Relaxed structures: InOCl on PdSe2

In the stack, the two sheets are strained by up to about 3% to share a cell.

The stack (Cl26In26O26Pd12Se24), relaxed in r2SCAN+rVV10:
114
Lattice="8.1421 0 0 -0.9594 23.6854 0 0 0 24.4177" pbc="T T F"
Se 1.866 2.864 6.945
Se 0.9 5.978 6.94
Se 0.265 21.77 6.942
Se 5.147 2.028 6.962
Se 5.781 6.8 6.973
Se 4.822 9.925 6.957
Se 1.547 10.748 6.968
Se 0.593 13.874 6.957
Se 5.459 14.699 6.969
Se 4.499 17.821 6.957
Se 1.229 18.646 6.96
Se 5.14 22.587 6.977
Pd 0 -0.002 7.764
Pd -0.16 3.948 7.768
Pd 3.912 3.943 7.759
Pd -0.319 7.894 7.768
Pd 3.755 7.892 7.762
Pd -0.477 11.844 7.765
Pd 3.59 11.839 7.762
Pd -0.637 15.788 7.766
Pd 3.432 15.791 7.772
Pd -0.796 19.74 7.762
Pd 3.27 19.737 7.767
Pd 3.115 23.683 7.76
Se 2.048 1.102 8.517
Se 2.671 5.856 8.542
Se 1.731 8.985 8.548
Se 5.631 12.936 8.546
Se 6.915 1.915 8.577
Se 5.95 5.044 8.562
Se 6.594 9.817 8.566
Se 2.358 13.755 8.572
Se 1.404 16.897 8.553
Se 6.28 17.708 8.555
Se 5.315 20.829 8.562
Se 2.027 21.655 8.557
Cl 4.89 2.904 11.824
Cl -0.18 4.721 11.827
Cl 5.925 8.36 11.835
Cl 0.834 10.2 11.838
Cl 3.902 12.01 11.826
Cl 6.967 13.84 11.833
Cl 1.877 15.649 11.841
Cl 4.919 17.478 11.84
Cl -0.153 19.301 11.82
Cl 2.92 21.117 11.844
Cl 5.966 22.948 11.826
Cl 1.833 1.077 11.862
Cl 2.875 6.562 11.852
In 0.306 0.167 13.643
In 3.369 1.995 13.645
In 6.424 3.813 13.633
In 1.34 5.635 13.641
In 4.404 7.461 13.645
In 7.454 9.28 13.636
In 2.373 11.103 13.639
In 5.431 12.925 13.636
In 0.344 14.743 13.641
In 3.405 16.569 13.641
In 6.463 18.389 13.635
In 1.375 20.21 13.638
In 4.439 22.035 13.638
O 4.381 0.171 14.235
O 7.436 1.993 14.236
O 2.355 3.815 14.236
O 5.414 5.634 14.236
O 0.329 7.458 14.234
O 3.387 9.282 14.237
O 6.442 11.102 14.234
O 1.358 12.923 14.238
O 4.417 14.745 14.235
O -0.667 16.568 14.234
O 2.39 18.391 14.234
O 5.451 20.21 14.234
O 0.364 22.031 14.235
O 1.837 1.081 14.997
O 4.896 2.904 14.987
O -0.187 4.723 14.987
O 2.871 6.547 14.993
O 5.931 8.369 14.991
O 0.844 10.19 14.989
O 3.901 12.014 14.987
O 6.957 13.834 14.991
O 1.876 15.657 14.988
O 4.934 17.48 14.993
O -0.15 19.3 14.985
O 2.907 21.124 14.989
O 5.963 22.944 14.988
In 5.91 1.082 15.586
In 0.825 2.901 15.588
In 3.884 4.726 15.585
In 6.944 6.545 15.587
In 1.857 8.369 15.586
In 4.914 10.191 15.587
In -0.17 12.012 15.586
In 2.888 13.836 15.586
In 5.945 15.656 15.588
In 0.863 17.478 15.584
In 3.92 19.302 15.586
In 6.977 21.12 15.587
In 1.892 22.944 15.587
Cl 4.382 0.169 17.388
Cl 7.435 1.992 17.389
Cl 2.353 3.816 17.387
Cl 5.413 5.636 17.386
Cl 0.329 7.458 17.388
Cl 3.387 9.281 17.389
Cl 6.443 11.102 17.387
Cl 1.36 12.923 17.388
Cl 4.416 14.744 17.389
Cl -0.666 16.567 17.385
Cl 2.391 18.388 17.386
Cl 5.449 20.213 17.389
Cl 0.363 22.034 17.389
